Relaxed structures: Mg(0001) on Nb2C(01−12) (anti-CdI2 structure)

The metal film is strained to fit the substrate, and the learned potential PET-MAD placed it. DFT then relaxed the substrate's upper half and the film's two nearest planes, with the rest of the film rigid.

The interface (30 C, 60 Mg and 60 Nb atoms), relaxed in r2SCAN+rVV10:
150
Lattice="6.2538 7.3519 0 -12.5077 7.3519 0 0 0 28.6167" pbc="T T F"
Nb -7.816 5.429 5.5
Nb -4.689 5.429 5.5
Nb -1.562 5.429 5.5
Nb 1.565 5.429 5.5
Nb -7.816 12.781 5.5
Nb -4.689 12.781 5.5
C -6.252 3.944 5.636
C -3.125 3.944 5.636
C 0.002 3.944 5.636
C 3.129 3.944 5.636
C -6.252 11.296 5.636
C -3.125 11.296 5.636
Nb -1.561 2.507 6.082
Nb 1.566 2.507 6.082
Nb -7.815 9.859 6.082
Nb -4.688 9.859 6.082
Nb -1.561 9.859 6.082
Nb 1.566 9.859 6.082
Nb 0 0.142 7.195
Nb -9.38 7.494 7.195
Nb -6.253 7.494 7.195
Nb -3.126 7.494 7.195
Nb 0 7.494 7.195
Nb 3.127 7.494 7.195
C -7.817 5.982 7.532
C -4.69 5.982 7.532
C -1.563 5.982 7.532
C 1.564 5.982 7.532
C 4.691 5.982 7.532
C -4.69 13.334 7.532
Nb -6.254 4.488 7.851
Nb -3.127 4.488 7.851
Nb 0 4.488 7.851
Nb 3.127 4.488 7.851
Nb -6.254 11.84 7.851
Nb -3.127 11.84 7.851
Nb -1.563 2.136 9.018
Nb 1.563 2.137 9.018
Nb -7.817 9.488 9.018
Nb -4.69 9.488 9.018
Nb -1.563 9.488 9.018
Nb 1.563 9.488 9.018
C 0 0.628 9.327
C -9.381 7.98 9.327
C -6.254 7.98 9.327
C -3.127 7.98 9.327
C 0 7.98 9.327
C 3.127 7.98 9.327
Nb -10.944 6.481 9.639
Nb -7.819 6.479 9.639
Nb -4.692 6.475 9.636
Nb -1.566 6.471 9.643
Nb 1.563 6.473 9.645
Nb 4.689 6.478 9.644
Nb -6.26 4.136 10.787
Nb -3.126 4.128 10.8
Nb 0.003 4.132 10.816
Nb 3.128 4.14 10.824
Nb -6.261 11.502 10.808
Nb -3.134 11.498 10.793
C -1.566 2.636 11.14
C 1.565 2.641 11.144
C -4.695 10.002 11.133
C -1.571 9.995 11.13
C 1.556 9.985 11.122
C -7.816 10.004 11.158
Nb -0.001 1.114 11.467
Nb -9.374 8.472 11.469
Nb -6.25 8.475 11.45
Nb -3.131 8.469 11.452
Nb -0.01 8.462 11.453
Nb 3.118 8.461 11.469
Nb -7.826 6.147 12.632
Nb -4.697 6.118 12.614
Nb -1.579 6.104 12.649
Nb -4.701 13.519 12.642
Nb 1.545 6.116 12.665
Nb 4.668 6.154 12.671
C -6.265 4.661 12.929
C -6.258 12.04 12.948
C -3.134 12.035 12.932
C -3.14 4.636 12.967
C -0.011 4.63 12.994
C 3.128 4.651 12.995
Nb -4.706 3.18 13.181
Nb -1.577 3.164 13.197
Nb 1.567 3.172 13.207
Nb -7.79 10.549 13.229
Nb -4.684 10.565 13.198
Nb -1.568 10.554 13.189
Mg -6.343 8.078 14.399
Mg -3.275 8.07 14.415
Mg -0.145 8.058 14.426
Mg -0.027 0.87 14.533
Mg 3.062 8.137 14.54
Mg -9.421 8.197 14.518
Mg -6.298 5.2 15.143
Mg -3.226 12.593 15.148
Mg -6.313 12.681 15.134
Mg 0.073 5.032 15.23
Mg -3.088 5.073 15.201
Mg 3.165 5.067 15.211
Mg -5.184 10.142 15.962
Mg -1.948 10.111 15.989
Mg 1.25 10.075 15.995
Mg 0.166 2.146 17.606
Mg 4.365 6.977 17.593
Mg 0.989 7.447 17.636
Mg -9.03 8.966 17.729
Mg -4.887 13.876 17.733
Mg -7.888 5.941 17.847
Mg -4.551 5.357 17.93
Mg -2.494 7.862 17.851
Mg -7.098 11.409 17.924
Mg -3.01 2.502 18.022
Mg 2.122 4.539 17.979
Mg -1.204 5.038 17.976
Mg -5.792 8.246 18.018
Mg -3.678 10.954 18.215
Mg -0.364 10.356 18.311
Mg -1.702 1.498 20.497
Mg 0.383 3.948 20.497
Mg -2.952 4.438 20.497
Mg -6.288 4.929 20.497
Mg 2.468 6.399 20.497
Mg -0.868 6.889 20.497
Mg -4.203 7.379 20.497
Mg -7.539 7.869 20.497
Mg -10.874 8.359 20.497
Mg 1.217 9.34 20.497
Mg -2.119 9.83 20.497
Mg -5.454 10.32 20.497
Mg -8.789 10.81 20.497
Mg -3.369 12.771 20.497
Mg -6.705 13.261 20.497
Mg 0.105 2.151 23.06
Mg -3.23 2.641 23.06
Mg 2.19 4.602 23.06
Mg -1.146 5.092 23.06
Mg -4.481 5.582 23.06
Mg -7.817 6.072 23.06
Mg -11.152 6.562 23.06
Mg 4.274 7.052 23.06
Mg 0.939 7.542 23.06
Mg -2.397 8.033 23.06
Mg -5.732 8.523 23.06
Mg -9.067 9.013 23.06
Mg -0.312 10.483 23.06
Mg -3.647 10.973 23.06
Mg -6.983 11.463 23.06

The substrate's slab alone (30 C and 60 Nb atoms), relaxed in r2SCAN+rVV10:
90
Lattice="6.2538 7.3519 0 -12.5077 7.3519 0 0 0 28.6167" pbc="T T F"
Nb -7.816 5.429 5.5
Nb -4.689 5.429 5.5
Nb -1.562 5.429 5.5
Nb 1.565 5.429 5.5
Nb -7.816 12.781 5.5
Nb -4.689 12.781 5.5
C -6.252 3.944 5.636
C -3.125 3.944 5.636
C 0.002 3.944 5.636
C 3.129 3.944 5.636
C -6.252 11.296 5.636
C -3.125 11.296 5.636
Nb -1.561 2.507 6.082
Nb 1.566 2.507 6.082
Nb -7.815 9.859 6.082
Nb -4.688 9.859 6.082
Nb -1.561 9.859 6.082
Nb 1.566 9.859 6.082
Nb 0 0.142 7.195
Nb -9.38 7.494 7.195
Nb -6.253 7.494 7.195
Nb -3.126 7.494 7.195
Nb 0 7.494 7.195
Nb 3.127 7.494 7.195
C -7.817 5.982 7.532
C -4.69 5.982 7.532
C -1.563 5.982 7.532
C 1.564 5.982 7.532
C 4.691 5.982 7.532
C -4.69 13.334 7.532
Nb -6.254 4.488 7.851
Nb -3.127 4.488 7.851
Nb 0 4.488 7.851
Nb 3.127 4.488 7.851
Nb -6.254 11.84 7.851
Nb -3.127 11.84 7.851
Nb -1.563 2.136 9.018
Nb 1.563 2.137 9.018
Nb -7.817 9.488 9.018
Nb -4.69 9.488 9.018
Nb -1.563 9.488 9.018
Nb 1.563 9.488 9.018
C 0 0.628 9.327
C -9.381 7.98 9.327
C -6.254 7.98 9.327
C -3.127 7.98 9.327
C 0 7.98 9.327
C 3.127 7.98 9.327
Nb -10.944 6.477 9.643
Nb -7.817 6.477 9.643
Nb -4.691 6.477 9.643
Nb -1.563 6.477 9.643
Nb 1.563 6.477 9.643
Nb 4.69 6.477 9.643
Nb -6.251 4.121 10.802
Nb -3.124 4.121 10.802
Nb 0.003 4.121 10.802
Nb 3.13 4.121 10.802
Nb -6.251 11.473 10.802
Nb -3.124 11.473 10.802
C -1.562 2.628 11.119
C 1.565 2.628 11.119
C -7.816 9.98 11.119
C -4.689 9.98 11.119
C -1.562 9.98 11.119
C 1.565 9.98 11.119
Nb 0 1.116 11.461
Nb -9.38 8.468 11.461
Nb -6.253 8.468 11.461
Nb -3.127 8.468 11.461
Nb 0 8.468 11.461
Nb 3.127 8.468 11.461
Nb -7.815 6.102 12.572
Nb -4.688 6.102 12.572
Nb -1.561 6.102 12.572
Nb 1.566 6.102 12.572
Nb 4.693 6.102 12.572
Nb -4.688 13.454 12.572
C -6.252 4.662 13.018
C -3.124 4.662 13.018
C 0.002 4.662 13.018
C 3.129 4.662 13.018
C -6.252 12.014 13.018
C -3.124 12.014 13.018
Nb -4.688 3.179 13.153
Nb -1.561 3.179 13.153
Nb 1.566 3.179 13.153
Nb -7.815 10.53 13.153
Nb -4.688 10.531 13.153
Nb -1.561 10.53 13.153

The strained film alone (60 Mg atoms), relaxed in r2SCAN+rVV10:
60
Lattice="6.2538 7.3519 0 -12.5077 7.3519 0 0 0 28.6167" pbc="T T F"
Mg -1.475 1.587 15.357
Mg 0.61 4.038 15.357
Mg -2.726 4.528 15.357
Mg -6.061 5.018 15.357
Mg 2.694 6.489 15.357
Mg -0.641 6.979 15.357
Mg -3.976 7.469 15.357
Mg -7.312 7.959 15.357
Mg -10.647 8.449 15.357
Mg 1.443 9.43 15.357
Mg -1.892 9.92 15.357
Mg -5.227 10.41 15.357
Mg -8.563 10.9 15.357
Mg -3.143 12.86 15.357
Mg -6.478 13.351 15.357
Mg 0.308 2.13 17.932
Mg -3.027 2.62 17.932
Mg 2.393 4.581 17.932
Mg -0.942 5.071 17.932
Mg -4.278 5.561 17.932
Mg -7.613 6.051 17.932
Mg -10.948 6.542 17.932
Mg 4.478 7.032 17.932
Mg 1.142 7.522 17.932
Mg -2.193 8.012 17.932
Mg -5.528 8.502 17.932
Mg -8.864 8.992 17.932
Mg -0.108 10.463 17.932
Mg -3.444 10.953 17.932
Mg -6.779 11.443 17.932
Mg -1.479 1.566 20.51
Mg 0.605 4.017 20.51
Mg -2.73 4.507 20.51
Mg -6.065 4.997 20.51
Mg 2.69 6.468 20.51
Mg -0.645 6.958 20.51
Mg -3.981 7.448 20.51
Mg -7.316 7.938 20.51
Mg -10.652 8.428 20.51
Mg 1.439 9.408 20.51
Mg -1.896 9.899 20.51
Mg -5.232 10.389 20.51
Mg -8.567 10.879 20.51
Mg -3.147 12.839 20.51
Mg -6.482 13.329 20.51
Mg 0.327 2.22 23.073
Mg -3.008 2.71 23.073
Mg 2.412 4.67 23.073
Mg -0.923 5.161 23.073
Mg -4.259 5.651 23.073
Mg -7.594 6.141 23.073
Mg -10.93 6.631 23.073
Mg 4.497 7.121 23.073
Mg 1.161 7.611 23.073
Mg -2.174 8.101 23.073
Mg -5.509 8.591 23.073
Mg -8.845 9.082 23.073
Mg -0.09 10.552 23.073
Mg -3.425 11.042 23.073
Mg -6.76 11.532 23.073
